Relaxed structures from a DFT study of these cases:
- the reaction [C5H7O2]* + MoCl5 → Cl* + [C5H7O2]MoCl4* at a full inhibitor layer of acetylacetone (enol) (bound by Hacac + OH* → C5H7O2* + H2O; 3.6 per nm²), less one molecule per cell, on amorphous Al2O3 with 7.2 OH per nm²
- the reaction O-H* + MoCl5 → O-MoCl4* + HCl at a full inhibitor layer of acetylacetone (enol) (bound by Hacac + OH* → C5H7O2* + H2O; 3.6 per nm²), less one molecule per cell, on amorphous Al2O3 with 7.2 OH per nm²
- MoCl5 adsorbed on a full inhibitor layer of acetylacetone (enol) (bound by Hacac + OH* → C5H7O2* + H2O; 3.6 per nm²), less one molecule per cell, on amorphous Al2O3 with 7.2 OH per nm²
- the reaction O-H* + MoCl5 → O-MoCl4* + HCl at a full inhibitor layer of acetylacetone (enol) (bound by Hacac + OH* → C5H7O2* + H2O; 3.6 per nm²) on amorphous Al2O3 with 7.2 OH per nm²
- MoCl5 adsorbed on a full inhibitor layer of acetylacetone (enol) (bound by Hacac + OH* → C5H7O2* + H2O; 3.6 per nm²) on amorphous Al2O3 with 7.2 OH per nm²

They can include metastable forms and reference structures, such as a clean host or a free molecule. Learned potentials proposed many of the starting structures, and made any amorphous part.

A slab (Al36C15Cl5H32MoO64, net moment 1 μB), relaxed in r2SCAN+rVV10 with the first 52 atoms held:
153
Lattice="10.3634 0 0 -0.0736 10.699 0 0 0 30" pbc="T T F"
H 0.559 4.656 6
H 9.607 0.713 6.199
H 5.632 10.403 6.731
O 0.467 5.129 6.829
O 9.748 10.666 6.761
H 9.216 6.821 7.071
O 5.081 10.394 7.52
H 5.85 3.325 7.611
H 1.074 0.032 7.696
O 8.667 6.339 7.703
O 9.895 2.857 7.856
O 7.309 9.059 7.923
O 7.394 1.112 8.008
O 5.21 2.731 8.013
O 2.407 3.369 8.13
Al 9.449 4.684 8.081
Al 1.776 5.05 8.104
O 2.843 6.349 8.106
Al 8.641 10.293 8.097
O 1.708 0.529 8.281
Al 1.059 2.227 8.485
Al 5.694 1.061 8.626
O 7.882 4.029 8.639
O 9.609 8.793 8.656
Al 8.473 2.212 8.85
Al 5.698 9.097 8.78
Al 8.071 7.672 8.858
O 3.776 9.044 9.201
Al 3.864 3.176 9.336
O 0.419 4.942 9.326
O 9.387 0.712 9.424
Al 3.141 7.388 9.432
O 4.031 1.361 9.509
O 6.329 7.542 9.528
Al 2.936 10.63 9.5
O 5.972 10.427 9.972
Al 6.879 4.149 10.114
O 0.801 2.328 10.245
O 5.134 4.168 10.174
Al 10.305 8.272 10.16
O 1.593 7.613 10.329
O 9.011 7.104 10.36
O 7.605 2.534 10.503
O 2.728 4.054 10.619
Al 0.226 0.58 10.739
O 4.096 6.629 10.674
Al 0.954 4.024 10.781
O 1.936 10.629 10.955
O 7.274 5.504 11.122
Al 5.875 6.843 11.183
O 9.971 9.604 11.252
Al 4.009 4.947 11.604
Al 5.897 10.111 11.637
Al 8.886 5.951 11.721
O 10.024 4.57 11.915
Al 8.024 1.827 12.084
Al 2.002 7.264 12.07
O 9.711 1.268 12.219
O 6.426 8.445 12.195
O 4.392 10.487 12.495
O 6.833 0.618 12.553
O 2.5 5.651 12.556
O 5.227 5.991 12.621
O 0.265 7.398 12.608
O 4.553 3.538 12.728
Al 2.548 10.404 12.686
Al 10.101 9.105 12.895
O 2.714 8.546 13.064
O 7.728 3.162 13.189
O 2.367 1.369 13.384
O 8.614 5.916 13.587
O 0.834 10.233 13.581
Al 6.056 3.302 13.739
Al 0.297 1.192 13.773
Al 3.537 2.567 13.82
Al 9.584 4.307 13.775
Al 7.128 8.461 13.88
Al 5.404 0.218 13.999
O 0.357 2.949 14.043
O 8.882 8.522 14.01
Al 2.308 5.316 14.285
Al 5.171 6.125 14.332
Al 10.013 6.984 14.374
O 5.114 1.887 14.476
H 1.211 3.232 14.486
O 0.589 5.48 14.487
O 6.726 9.987 14.695
O 2.728 3.739 14.809
O 6.54 7.124 14.84
O 6.05 4.665 14.851
O 3.515 6.561 14.874
Al 2.897 8.32 14.927
O 4.038 9.874 14.934
O 9.293 1.021 15.034
O 1.001 8.06 15.123
Al 7.576 5.566 15.333
O 8.74 4.131 15.435
H 0.639 8.786 15.648
Al 7.948 0.039 15.844
H 4.201 9.882 15.892
Al 9.09 2.548 16.123
O 9.122 6.637 16.062
O 7.432 1.73 16.286
O 0.551 2.289 16.548
O 3.053 8.544 16.727
H 3.062 1.879 16.809
H 1.315 6.772 16.84
O 9.152 9.831 16.843
H 0.943 5.054 16.922
H 6.782 1.937 16.96
H 2.345 0.284 17.058
O 6.837 5.714 17.081
C 9.63 6.246 17.209
H 3.139 7.722 17.213
O 6.564 10.209 17.21
C 0.723 6.031 17.37
C 2.455 1.284 17.496
C 1.103 1.901 17.627
H 0.83 8.782 17.911
O 8.852 2.928 17.991
C 9.136 9.408 18.06
C 7.421 5.842 18.189
C 8.815 5.991 18.294
C 6.716 9.675 18.345
H 0.985 5.994 18.426
H 2.961 1.178 18.456
H 4.676 9.132 18.55
Cl 3.353 4.314 18.705
C 0.104 9.098 18.662
C 7.98 9.283 18.825
C 0.476 2.029 18.872
C 9.557 2.577 18.993
H 0.49 10.028 19.095
C 5.486 9.509 19.18
H 9.284 5.845 19.257
H 5.679 6.367 19.269
C 6.582 5.773 19.418
H 0.032 8.361 19.46
H 5.176 10.494 19.542
H 6.264 4.737 19.571
H 0.996 1.712 19.763
H 8.063 8.878 19.824
H 5.648 8.862 20.04
C 8.936 2.736 20.343
H 7.115 6.111 20.306
H 8.365 3.664 20.384
H 8.223 1.92 20.5
Cl 5.12 2.606 20.783
Mo 3.222 3.984 20.91
Cl 1.291 5.294 21.033
H 9.676 2.715 21.14
Cl 2.2 2.368 22.103
Cl 4.345 5.459 22.159

A slab (Al36C15Cl5H32MoO64, net moment 1 μB), relaxed in r2SCAN+rVV10 with the first 52 atoms held:
153
Lattice="10.3634 0 0 -0.0736 10.699 0 0 0 30" pbc="T T F"
H 0.559 4.656 6
H 9.607 0.713 6.199
H 5.632 10.403 6.731
O 0.467 5.129 6.829
O 9.748 10.666 6.761
H 9.216 6.821 7.071
O 5.081 10.394 7.52
H 5.85 3.325 7.611
H 1.074 0.032 7.696
O 8.667 6.339 7.703
O 9.895 2.857 7.856
O 7.309 9.059 7.923
O 7.394 1.112 8.008
O 5.21 2.731 8.013
O 2.407 3.369 8.13
Al 9.449 4.684 8.081
Al 1.776 5.05 8.104
O 2.843 6.349 8.106
Al 8.641 10.293 8.097
O 1.708 0.529 8.281
Al 1.059 2.227 8.485
Al 5.694 1.061 8.626
O 7.882 4.029 8.639
O 9.609 8.793 8.656
Al 8.473 2.212 8.85
Al 5.698 9.097 8.78
Al 8.071 7.672 8.858
O 3.776 9.044 9.201
Al 3.864 3.176 9.336
O 0.419 4.942 9.326
O 9.387 0.712 9.424
Al 3.141 7.388 9.432
O 4.031 1.361 9.509
O 6.329 7.542 9.528
Al 2.936 10.63 9.5
O 5.972 10.427 9.972
Al 6.879 4.149 10.114
O 0.801 2.328 10.245
O 5.134 4.168 10.174
Al 10.305 8.272 10.16
O 1.593 7.613 10.329
O 9.011 7.104 10.36
O 7.605 2.534 10.503
O 2.728 4.054 10.619
Al 0.226 0.58 10.739
O 4.096 6.629 10.674
Al 0.954 4.024 10.781
O 1.936 10.629 10.955
O 7.274 5.504 11.122
Al 5.875 6.843 11.183
O 9.971 9.604 11.252
Al 4.009 4.947 11.604
Al 5.898 10.112 11.638
Al 8.886 5.952 11.72
O 10.023 4.569 11.912
Al 8.024 1.828 12.085
Al 2.001 7.264 12.071
O 9.712 1.268 12.222
O 6.423 8.443 12.194
O 4.391 10.487 12.494
O 6.835 0.618 12.555
O 2.502 5.652 12.555
O 5.226 5.993 12.624
O 0.263 7.398 12.604
O 4.554 3.541 12.729
Al 2.547 10.401 12.687
Al 10.1 9.105 12.895
O 2.714 8.543 13.065
O 7.726 3.162 13.19
O 2.356 1.373 13.378
O 8.61 5.918 13.581
O 0.837 10.23 13.578
Al 6.055 3.294 13.749
Al 0.308 1.192 13.77
Al 3.528 2.571 13.814
Al 9.583 4.312 13.774
Al 7.125 8.453 13.878
Al 5.393 0.213 14.004
O 0.351 2.95 14.045
O 8.878 8.521 14.005
Al 2.306 5.319 14.284
Al 5.166 6.122 14.336
Al 10.008 6.984 14.369
O 5.094 1.883 14.472
H 1.199 3.236 14.496
O 0.586 5.48 14.477
O 6.713 9.974 14.694
O 2.729 3.743 14.811
O 6.539 7.118 14.844
O 6.043 4.662 14.86
O 3.511 6.565 14.878
Al 2.888 8.323 14.933
O 4.019 9.885 14.93
O 9.319 1.01 15.049
O 0.995 8.056 15.119
Al 7.572 5.568 15.342
O 8.739 4.14 15.434
H 0.636 8.777 15.654
Al 7.935 0.049 15.826
H 4.153 9.913 15.892
O 7.371 1.763 16.125
Al 9.059 2.546 16.099
O 9.128 6.632 16.056
O 0.518 2.365 16.579
O 3.03 8.586 16.723
H 2.966 1.85 16.752
H 6.687 1.97 16.764
H 1.346 6.728 16.797
O 9.118 9.821 16.836
H 0.965 5.009 16.896
O 6.852 5.701 17.1
H 2.305 0.272 17.21
C 9.656 6.211 17.184
O 6.556 10.311 17.214
C 0.75 5.994 17.33
H 3.048 7.81 17.284
C 2.404 1.321 17.524
C 1.041 1.911 17.646
H 0.755 8.688 17.896
O 8.734 2.795 17.965
C 9.088 9.387 18.05
C 7.469 5.794 18.196
Cl 3.651 4.387 18.319
C 8.861 5.927 18.274
C 6.685 9.749 18.341
H 1.015 5.982 18.384
H 2.941 1.329 18.473
H 4.652 9.191 18.545
C 0.045 9.031 18.648
C 7.928 9.295 18.814
C 0.361 1.927 18.875
C 9.415 2.403 18.971
H 0.469 9.945 19.079
H 9.347 5.752 19.224
C 5.445 9.619 19.166
H 5.786 6.34 19.364
H -0.048 8.297 19.447
C 6.668 5.703 19.45
H 5.107 10.617 19.461
H 6.325 4.672 19.571
H 0.873 1.594 19.766
H 7.994 8.874 19.807
Cl 2.944 7.009 20.09
H 5.594 9.017 20.06
H 7.791 1.907 20.246
C 8.724 2.474 20.297
H 7.243 5.986 20.33
H 8.455 3.512 20.506
Mo 3.158 4.707 20.466
Cl 3.422 2.441 20.949
H 9.341 2.094 21.108
Cl 1.012 4.629 21.113
Cl 4.625 5.166 22.108

A slab (Al36C15H32O64), relaxed in r2SCAN+rVV10 with the first 52 atoms held:
147
Lattice="10.3634 0 0 -0.0736 10.699 0 0 0 30" pbc="T T F"
H 0.559 4.656 6
H 9.607 0.713 6.199
H 5.632 10.403 6.731
O 0.467 5.129 6.829
O 9.748 10.666 6.761
H 9.216 6.821 7.071
O 5.081 10.394 7.52
H 5.85 3.325 7.611
H 1.074 0.032 7.696
O 8.667 6.339 7.703
O 9.895 2.857 7.856
O 7.309 9.059 7.923
O 7.394 1.112 8.008
O 5.21 2.731 8.013
O 2.407 3.369 8.13
Al 9.449 4.684 8.081
Al 1.776 5.05 8.104
O 2.843 6.349 8.106
Al 8.641 10.293 8.097
O 1.708 0.529 8.281
Al 1.059 2.227 8.485
Al 5.694 1.061 8.626
O 7.882 4.029 8.639
O 9.609 8.793 8.656
Al 8.473 2.212 8.85
Al 5.698 9.097 8.78
Al 8.071 7.672 8.858
O 3.776 9.044 9.201
Al 3.864 3.176 9.336
O 0.419 4.942 9.326
O 9.387 0.712 9.424
Al 3.141 7.388 9.432
O 4.031 1.361 9.509
O 6.329 7.542 9.528
Al 2.936 10.63 9.5
O 5.972 10.427 9.972
Al 6.879 4.149 10.114
O 0.801 2.328 10.245
O 5.134 4.168 10.174
Al 10.305 8.272 10.16
O 1.593 7.613 10.329
O 9.011 7.104 10.36
O 7.605 2.534 10.503
O 2.728 4.054 10.619
Al 0.226 0.58 10.739
O 4.096 6.629 10.674
Al 0.954 4.024 10.781
O 1.936 10.629 10.955
O 7.274 5.504 11.122
Al 5.875 6.843 11.183
O 9.971 9.604 11.252
Al 4.009 4.947 11.604
Al 5.901 10.113 11.638
Al 8.884 5.951 11.721
O 10.025 4.574 11.917
Al 8.027 1.829 12.083
Al 2.003 7.264 12.069
O 9.713 1.262 12.226
O 6.431 8.445 12.194
O 4.392 10.482 12.498
O 6.833 0.623 12.557
O 2.497 5.649 12.552
O 5.229 5.988 12.619
O 0.267 7.399 12.616
O 4.557 3.532 12.721
Al 2.547 10.395 12.686
Al 10.097 9.103 12.894
O 2.718 8.539 13.069
O 7.734 3.163 13.189
O 2.355 1.366 13.381
O 8.616 5.92 13.594
O 0.837 10.224 13.579
Al 6.058 3.289 13.74
Al 0.321 1.193 13.767
Al 3.531 2.566 13.804
Al 9.586 4.312 13.779
Al 7.128 8.45 13.879
Al 5.396 0.213 14.003
O 0.361 2.953 14.03
O 8.884 8.523 14.019
Al 2.308 5.319 14.278
Al 5.172 6.114 14.324
Al 10.016 6.989 14.389
O 5.091 1.88 14.47
H 1.205 3.239 14.486
O 0.592 5.485 14.499
O 6.717 9.973 14.692
O 2.733 3.742 14.797
O 6.049 4.655 14.849
O 6.538 7.116 14.842
O 3.518 6.555 14.873
Al 2.897 8.313 14.933
O 4.019 9.882 14.942
O 9.36 1.017 15.078
O 1.004 8.065 15.142
Al 7.575 5.565 15.329
O 8.743 4.142 15.443
H 0.638 8.819 15.625
Al 7.942 0.062 15.81
H 4.181 9.882 15.9
O 7.362 1.776 16.056
Al 9.061 2.546 16.109
O 9.122 6.633 16.09
O 0.521 2.52 16.607
H 6.66 1.982 16.675
O 3.085 8.494 16.741
O 9.104 9.835 16.842
H 3.033 2.809 16.928
H 1.001 5.155 16.856
H 1.292 6.884 16.967
O 6.828 5.682 17.076
H 2.756 1.093 17.176
C 9.623 6.224 17.233
H 3.3 7.656 17.152
O 6.549 10.341 17.205
C 0.727 6.064 17.403
C 2.594 2.083 17.618
C 1.123 2.324 17.706
H 0.755 8.769 17.948
O 8.689 2.656 17.98
C 9.078 9.45 18.068
C 7.42 5.736 18.186
C 8.807 5.898 18.301
C 6.676 9.788 18.336
H 0.975 5.935 18.455
H 4.655 9.174 18.514
H 3.078 2.115 18.593
C 0.047 9.157 18.68
C 7.917 9.361 18.831
C 0.452 2.314 18.938
C 9.435 2.486 19.002
H 0.459 10.11 19.032
C 5.423 9.637 19.141
H 5.967 4.679 19.323
H 9.276 5.709 19.256
C 6.559 5.592 19.404
H 5.856 6.429 19.425
H 5.048 10.63 19.404
H -0.034 8.483 19.532
H 1.013 2.159 19.849
H 7.981 8.957 19.831
H 5.578 9.063 20.054
H 8.093 1.554 20.348
C 8.723 2.447 20.321
H 7.136 5.587 20.327
H 8.061 3.31 20.403
H 9.41 2.424 21.165

A slab (Al36C15H32O64), relaxed in r2SCAN+rVV10 with the first 52 atoms held:
147
Lattice="10.3634 0 0 -0.0736 10.699 0 0 0 30" pbc="T T F"
H 0.559 4.656 6
H 9.607 0.713 6.199
H 5.632 10.403 6.731
O 0.467 5.129 6.829
O 9.748 10.666 6.761
H 9.216 6.821 7.071
O 5.081 10.394 7.52
H 5.85 3.325 7.611
H 1.074 0.032 7.696
O 8.667 6.339 7.703
O 9.895 2.857 7.856
O 7.309 9.059 7.923
O 7.394 1.112 8.008
O 5.21 2.731 8.013
O 2.407 3.369 8.13
Al 9.449 4.684 8.081
Al 1.776 5.05 8.104
O 2.843 6.349 8.106
Al 8.641 10.293 8.097
O 1.708 0.529 8.281
Al 1.059 2.227 8.485
Al 5.694 1.061 8.626
O 7.882 4.029 8.639
O 9.609 8.793 8.656
Al 8.473 2.212 8.85
Al 5.698 9.097 8.78
Al 8.071 7.672 8.858
O 3.776 9.044 9.201
Al 3.864 3.176 9.336
O 0.419 4.942 9.326
O 9.387 0.712 9.424
Al 3.141 7.388 9.432
O 4.031 1.361 9.509
O 6.329 7.542 9.528
Al 2.936 10.63 9.5
O 5.972 10.427 9.972
Al 6.879 4.149 10.114
O 0.801 2.328 10.245
O 5.134 4.168 10.174
Al 10.305 8.272 10.16
O 1.593 7.613 10.329
O 9.011 7.104 10.36
O 7.605 2.534 10.503
O 2.728 4.054 10.619
Al 0.226 0.58 10.739
O 4.096 6.629 10.674
Al 0.954 4.024 10.781
O 1.936 10.629 10.955
O 7.274 5.504 11.122
Al 5.875 6.843 11.183
O 9.971 9.604 11.252
Al 4.009 4.947 11.604
Al 5.901 10.114 11.639
Al 8.884 5.951 11.722
O 10.026 4.574 11.918
Al 8.028 1.829 12.084
Al 2.003 7.263 12.069
O 9.714 1.265 12.225
O 6.43 8.445 12.194
O 4.392 10.484 12.5
O 6.836 0.621 12.558
O 2.496 5.649 12.553
O 5.229 5.987 12.619
O 0.267 7.399 12.615
O 4.556 3.532 12.722
Al 2.547 10.395 12.686
Al 10.098 9.104 12.894
O 2.718 8.539 13.068
O 7.733 3.163 13.189
O 2.354 1.368 13.38
O 8.617 5.922 13.593
O 0.837 10.225 13.578
Al 6.058 3.289 13.741
Al 0.323 1.195 13.765
Al 3.53 2.566 13.806
Al 9.586 4.313 13.78
Al 7.128 8.45 13.878
Al 5.395 0.212 14.006
O 0.361 2.955 14.034
O 8.883 8.526 14.018
Al 2.308 5.319 14.28
Al 5.172 6.113 14.323
Al 10.015 6.99 14.389
O 5.091 1.881 14.471
H 1.206 3.241 14.489
O 0.592 5.487 14.502
O 6.717 9.972 14.695
O 2.733 3.742 14.8
O 6.538 7.116 14.839
O 6.048 4.655 14.85
O 3.518 6.555 14.873
Al 2.896 8.312 14.933
O 4.016 9.884 14.942
O 9.359 1.02 15.071
O 1.002 8.069 15.141
Al 7.573 5.565 15.331
O 8.741 4.143 15.443
H 0.633 8.828 15.613
Al 7.953 0.056 15.807
H 4.172 9.88 15.902
O 7.366 1.766 16.065
Al 9.059 2.546 16.107
O 9.118 6.636 16.088
O 0.516 2.509 16.61
H 6.667 1.971 16.688
O 3.085 8.492 16.74
O 9.141 9.833 16.821
H 0.995 5.168 16.875
H 3.032 2.835 16.957
H 1.285 6.898 16.971
O 6.821 5.69 17.074
H 3.328 7.658 17.146
H 2.756 1.117 17.18
C 9.615 6.238 17.236
O 6.585 10.318 17.216
C 0.718 6.082 17.412
C 2.589 2.1 17.635
C 1.117 2.341 17.715
H 0.841 8.857 17.902
O 8.683 2.678 17.979
C 9.14 9.469 18.053
C 7.407 5.765 18.186
C 8.794 5.925 18.304
C 6.74 9.788 18.354
H 0.964 5.962 18.466
H 3.065 2.122 18.614
H 4.733 9.135 18.579
C 0.118 9.185 18.649
C 7.993 9.387 18.838
C 0.445 2.361 18.946
C 9.429 2.536 19.005
H 0.499 10.127 19.06
C 5.501 9.63 19.182
H 9.259 5.751 19.265
H 6.015 4.69 19.384
C 6.539 5.649 19.402
H 5.776 6.429 19.351
H 5.108 10.62 19.426
H 0.056 8.463 19.463
H 8.076 8.993 19.841
H 1.005 2.23 19.861
H 5.682 9.081 20.105
C 8.72 2.532 20.327
H 7.1 5.752 20.329
H 8.097 1.635 20.385
H 8.054 3.394 20.388
H 9.412 2.538 21.167

A slab (Al36C15H32O64), relaxed in r2SCAN+rVV10 with the first 52 atoms held:
147
Lattice="10.3634 0 0 -0.0736 10.699 0 0 0 30" pbc="T T F"
H 0.559 4.656 6
H 9.607 0.713 6.199
H 5.632 10.403 6.731
O 0.467 5.129 6.829
O 9.748 10.666 6.761
H 9.216 6.821 7.071
O 5.081 10.394 7.52
H 5.85 3.325 7.611
H 1.074 0.032 7.696
O 8.667 6.339 7.703
O 9.895 2.857 7.856
O 7.309 9.059 7.923
O 7.394 1.112 8.008
O 5.21 2.731 8.013
O 2.407 3.369 8.13
Al 9.449 4.684 8.081
Al 1.776 5.05 8.104
O 2.843 6.349 8.106
Al 8.641 10.293 8.097
O 1.708 0.529 8.281
Al 1.059 2.227 8.485
Al 5.694 1.061 8.626
O 7.882 4.029 8.639
O 9.609 8.793 8.656
Al 8.473 2.212 8.85
Al 5.698 9.097 8.78
Al 8.071 7.672 8.858
O 3.776 9.044 9.201
Al 3.864 3.176 9.336
O 0.419 4.942 9.326
O 9.387 0.712 9.424
Al 3.141 7.388 9.432
O 4.031 1.361 9.509
O 6.329 7.542 9.528
Al 2.936 10.63 9.5
O 5.972 10.427 9.972
Al 6.879 4.149 10.114
O 0.801 2.328 10.245
O 5.134 4.168 10.174
Al 10.305 8.272 10.16
O 1.593 7.613 10.329
O 9.011 7.104 10.36
O 7.605 2.534 10.503
O 2.728 4.054 10.619
Al 0.226 0.58 10.739
O 4.096 6.629 10.674
Al 0.954 4.024 10.781
O 1.936 10.629 10.955
O 7.274 5.504 11.122
Al 5.875 6.843 11.183
O 9.971 9.604 11.252
Al 4.009 4.947 11.604
Al 5.901 10.113 11.639
Al 8.884 5.951 11.721
O 10.025 4.574 11.916
Al 8.028 1.829 12.084
Al 2.004 7.263 12.069
O 9.713 1.264 12.225
O 6.43 8.445 12.194
O 4.392 10.483 12.499
O 6.835 0.622 12.557
O 2.497 5.649 12.553
O 5.228 5.988 12.619
O 0.267 7.399 12.615
O 4.556 3.532 12.722
Al 2.547 10.396 12.686
Al 10.098 9.104 12.894
O 2.718 8.54 13.068
O 7.734 3.163 13.189
O 2.355 1.367 13.382
O 8.616 5.922 13.592
O 0.837 10.225 13.578
Al 6.058 3.29 13.741
Al 0.321 1.195 13.766
Al 3.53 2.567 13.807
Al 9.584 4.312 13.778
Al 7.128 8.45 13.878
Al 5.396 0.213 14.005
O 0.36 2.955 14.031
O 8.883 8.524 14.017
Al 2.307 5.318 14.28
Al 5.171 6.114 14.324
Al 10.015 6.989 14.387
O 5.091 1.881 14.471
H 1.204 3.241 14.489
O 0.591 5.485 14.497
O 6.718 9.972 14.694
O 2.732 3.742 14.8
O 6.048 4.656 14.849
O 6.538 7.116 14.841
O 3.517 6.556 14.873
Al 2.895 8.314 14.932
O 4.018 9.882 14.942
O 9.357 1.019 15.073
O 1.003 8.066 15.14
Al 7.572 5.565 15.332
O 8.74 4.143 15.44
H 0.634 8.819 15.622
Al 7.949 0.057 15.809
H 4.178 9.879 15.9
O 7.363 1.769 16.064
Al 9.056 2.548 16.106
O 9.121 6.634 16.088
O 0.513 2.507 16.606
H 6.662 1.974 16.684
O 3.081 8.499 16.74
O 9.13 9.831 16.826
H 0.993 5.146 16.867
H 3.034 2.721 16.96
H 1.293 6.875 16.958
H 2.699 1.005 17.112
O 6.826 5.682 17.078
C 9.621 6.228 17.232
H 3.308 7.664 17.153
O 6.575 10.324 17.213
C 0.724 6.063 17.403
C 2.567 1.974 17.607
C 1.104 2.258 17.701
H 0.808 8.8 17.911
O 8.685 2.687 17.978
C 9.121 9.455 18.055
C 7.417 5.746 18.188
C 8.803 5.913 18.302
C 6.721 9.782 18.347
H 0.973 5.944 18.456
H 4.692 9.194 18.541
H 3.047 1.937 18.584
C 0.096 9.161 18.653
C 7.969 9.37 18.833
C 0.428 2.234 18.93
C 9.42 2.469 18.998
H 0.497 10.109 19.031
C 5.477 9.626 19.168
H 9.272 5.735 19.26
H 5.728 6.297 19.337
H 6.125 4.587 19.412
C 6.558 5.59 19.406
H 0.025 8.464 19.488
H 5.125 10.617 19.47
H 0.98 2.035 19.837
H 8.046 8.971 19.834
H 5.637 9.022 20.06
H 7.91 1.73 20.293
C 8.712 2.473 20.319
H 7.108 5.759 20.331
H 8.243 3.448 20.472
H 9.38 2.258 21.151

A slab (Al36C15Cl5H32MoO64, net moment 1 μB), relaxed in r2SCAN+rVV10 with the first 52 atoms held:
153
Lattice="10.3634 0 0 -0.0736 10.699 0 0 0 30" pbc="T T F"
H 0.559 4.656 6
H 9.607 0.713 6.199
H 5.632 10.403 6.731
O 0.467 5.129 6.829
O 9.748 10.666 6.761
H 9.216 6.821 7.071
O 5.081 10.394 7.52
H 5.85 3.325 7.611
H 1.074 0.032 7.696
O 8.667 6.339 7.703
O 9.895 2.857 7.856
O 7.309 9.059 7.923
O 7.394 1.112 8.008
O 5.21 2.731 8.013
O 2.407 3.369 8.13
Al 9.449 4.684 8.081
Al 1.776 5.05 8.104
O 2.843 6.349 8.106
Al 8.641 10.293 8.097
O 1.708 0.529 8.281
Al 1.059 2.227 8.485
Al 5.694 1.061 8.626
O 7.882 4.029 8.639
O 9.609 8.793 8.656
Al 8.473 2.212 8.85
Al 5.698 9.097 8.78
Al 8.071 7.672 8.858
O 3.776 9.044 9.201
Al 3.864 3.176 9.336
O 0.419 4.942 9.326
O 9.387 0.712 9.424
Al 3.141 7.388 9.432
O 4.031 1.361 9.509
O 6.329 7.542 9.528
Al 2.936 10.63 9.5
O 5.972 10.427 9.972
Al 6.879 4.149 10.114
O 0.801 2.328 10.245
O 5.134 4.168 10.174
Al 10.305 8.272 10.16
O 1.593 7.613 10.329
O 9.011 7.104 10.36
O 7.605 2.534 10.503
O 2.728 4.054 10.619
Al 0.226 0.58 10.739
O 4.096 6.629 10.674
Al 0.954 4.024 10.781
O 1.936 10.629 10.955
O 7.274 5.504 11.122
Al 5.875 6.843 11.183
O 9.971 9.604 11.252
Al 4.009 4.947 11.604
Al 5.912 10.105 11.646
Al 8.874 5.944 11.73
O 10.044 4.592 11.918
Al 2 7.244 12.036
Al 8.034 1.84 12.093
O 9.717 1.252 12.236
O 6.456 8.454 12.212
O 6.849 0.612 12.571
O 2.509 5.653 12.558
O 5.229 6.003 12.622
O 4.417 10.483 12.558
O 4.578 3.543 12.734
O 0.32 7.448 12.666
Al 2.558 10.449 12.658
O 2.757 8.57 12.928
Al 10.108 9.134 12.895
O 7.726 3.171 13.177
O 2.384 1.383 13.378
O 8.659 5.957 13.58
O 0.868 10.235 13.591
Al 0.301 1.206 13.805
Al 3.549 2.583 13.822
Al 6.078 3.304 13.776
Al 9.632 4.357 13.807
Al 7.167 8.471 13.912
Al 5.48 0.251 13.999
O 0.396 2.976 14.008
O 8.927 8.559 14.046
Al 2.334 5.326 14.293
Al 5.223 6.121 14.33
Al 10.04 7.021 14.43
O 5.094 1.88 14.484
H 1.22 3.241 14.51
O 0.632 5.53 14.513
Al 2.932 8.282 14.67
O 6.719 9.982 14.743
O 2.769 3.765 14.808
O 3.547 6.607 14.837
O 6.571 7.131 14.847
O 6.08 4.674 14.87
O 9.366 1.037 15.1
O 3.995 9.686 15.068
O 1.193 8.131 15.232
O 8.778 4.167 15.429
Al 7.61 5.585 15.406
H 0.814 8.985 15.492
Al 7.922 0.111 15.89
O 7.355 1.847 16.009
H 4.289 9.687 15.993
O 9.159 6.676 16.074
Al 9.079 2.58 16.155
O 0.522 2.553 16.637
H 6.686 2.058 16.666
H 1.028 5.21 16.935
O 9.043 9.847 16.879
H 1.348 6.929 17.035
O 6.861 5.716 17.102
H 3.017 3.255 17.159
H 2.853 1.518 17.273
C 9.652 6.311 17.262
O 6.52 10.511 17.278
C 0.748 6.131 17.459
Cl 4.037 7.868 17.606
C 2.587 2.457 17.771
C 1.101 2.593 17.781
O 8.642 2.705 17.966
H 0.643 8.77 18.001
C 7.428 5.895 18.22
C 9.05 9.61 18.154
C 8.824 6.055 18.324
H 0.973 6.005 18.517
C 6.703 10.19 18.498
H 3.317 8.117 18.725
C 0.008 9.254 18.74
H 3.007 2.48 18.773
H 4.626 10.48 18.906
C 0.406 2.746 18.98
C 9.378 2.792 19.017
C 7.939 9.734 18.975
H 0.509 10.18 19.046
H 9.286 5.935 19.294
H 5.775 5.184 19.376
C 6.577 5.92 19.433
C 5.563 10.376 19.448
H 6.08 6.895 19.471
H 10.277 8.624 19.623
H 0.961 2.828 19.903
H 5.808 0.593 20.022
O 2.562 8.282 20.025
H 8.041 9.49 20.023
H 7.702 3.386 20.191
H 5.492 9.558 20.167
C 8.661 2.889 20.322
H 7.151 5.811 20.35
Cl 3.076 5.111 20.408
H 8.462 1.875 20.685
H 9.259 3.402 21.074
Mo 2.546 7.205 21.333
Cl 0.339 6.38 21.411
Cl 4.737 7.244 22.114
Cl 1.984 8.426 23.2
